Relaxed crystal structures

LuWN3 (Pbcn), relaxed in r2SCAN:
{"group": "Pbcn", "cell": {"a": 10.206, "b": 9.526, "c": 6.188}, "sites": [["Lu", "4c", 0, 0.0903, 0.75], ["Lu", "4c", 0, 0.2794, 0.25], ["W", "8d", 0.2912, 0.0886, 0.0691], ["N", "8d", 0.1098, 0.1056, 0.0798], ["N", "8d", 0.3726, 0.2542, 0.0771], ["N", "8d", 0.3542, 0.9729, 0.3001]]}

LuWN3 (C2/c), no spin, relaxed in r2SCAN:
{"group": "C2/c", "cell": {"a": 10.31, "b": 9.71, "c": 5.801, "beta": 103.9}, "sites": [["Lu", "4e", 0, 0.9083, 0.25], ["Lu", "4e", 0, 0.2861, 0.25], ["W", "8f", 0.2999, 0.0884, 0.2129], ["N", "8f", 0.1152, 0.0999, 0.1425], ["N", "8f", 0.3741, 0.24, 0.364], ["N", "8f", 0.3583, 0.0613, 0.9262]]}

LuWN3 (C2/c), relaxed in r2SCAN:
{"group": "C2/c", "cell": {"a": 10.314, "b": 9.709, "c": 5.802, "beta": 103.91}, "sites": [["Lu", "4e", 0, 0.9083, 0.25], ["Lu", "4e", 0, 0.2863, 0.25], ["W", "8f", 0.2998, 0.0885, 0.2132], ["N", "8f", 0.1152, 0.1, 0.1425], ["N", "8f", 0.3742, 0.2401, 0.364], ["N", "8f", 0.3582, 0.0612, 0.9265]]}

LuWN3 (C2/c), relaxed in LDA:
{"group": "C2/c", "cell": {"a": 10.978, "b": 9.186, "c": 6.094, "beta": 112.74}, "sites": [["Lu", "4e", 0, 0.0876, 0.25], ["Lu", "4e", 0, 0.7153, 0.25], ["W", "8f", 0.2103, 0.4089, 0.2237], ["N", "8f", 0.1075, 0.1092, 0.6526], ["N", "8f", 0.1319, 0.2359, 0.1637], ["N", "8f", 0.1408, 0.517, 0.4161]]}

LuMoN3 (C2/c), relaxed in r2SCAN:
{"group": "C2/c", "cell": {"a": 11.075, "b": 9.366, "c": 6.167, "beta": 112.65}, "sites": [["Lu", "4e", 0, 0.087, 0.25], ["Lu", "4e", 0, 0.7128, 0.25], ["Mo", "8f", 0.2097, 0.4089, 0.222], ["N", "8f", 0.1091, 0.1086, 0.6543], ["N", "8f", 0.131, 0.2417, 0.166], ["N", "8f", 0.1432, 0.5184, 0.4171]]}

LuWN3 (P21/m), relaxed in r2SCAN:
{"group": "P2_1/m", "cell": {"a": 5.489, "b": 3.596, "c": 8.018, "beta": 109.48}, "sites": [["Lu", "2e", 0.0334, 0.25, 0.3212], ["W", "2e", 0.4856, 0.25, 0.823], ["N", "2e", 0.2043, 0.25, 0.6153], ["N", "2e", 0.6083, 0.25, 0.1102], ["N", "2e", 0.7754, 0.25, 0.7663]]}

LaWN3 (C2/c), relaxed in LDA:
{"group": "C2/c", "cell": {"a": 10.651, "b": 9.946, "c": 6.248, "beta": 107.76}, "sites": [["La", "4e", 0, 0.0923, 0.25], ["La", "4e", 0, 0.6878, 0.25], ["W", "8f", 0.2081, 0.4105, 0.2557], ["N", "8f", 0.1135, 0.112, 0.6531], ["N", "8f", 0.1323, 0.256, 0.1407], ["N", "8f", 0.1498, 0.4756, 0.5012]]}

TmWN3 (C2/c), relaxed in r2SCAN:
{"group": "C2/c", "cell": {"a": 11.05, "b": 9.39, "c": 6.192, "beta": 112.24}, "sites": [["Tm", "4e", 0, 0.089, 0.25], ["Tm", "4e", 0, 0.7133, 0.25], ["W", "8f", 0.2094, 0.4093, 0.225], ["N", "8f", 0.1096, 0.1088, 0.6538], ["N", "8f", 0.1313, 0.2399, 0.1605], ["N", "8f", 0.1426, 0.5131, 0.424]]}
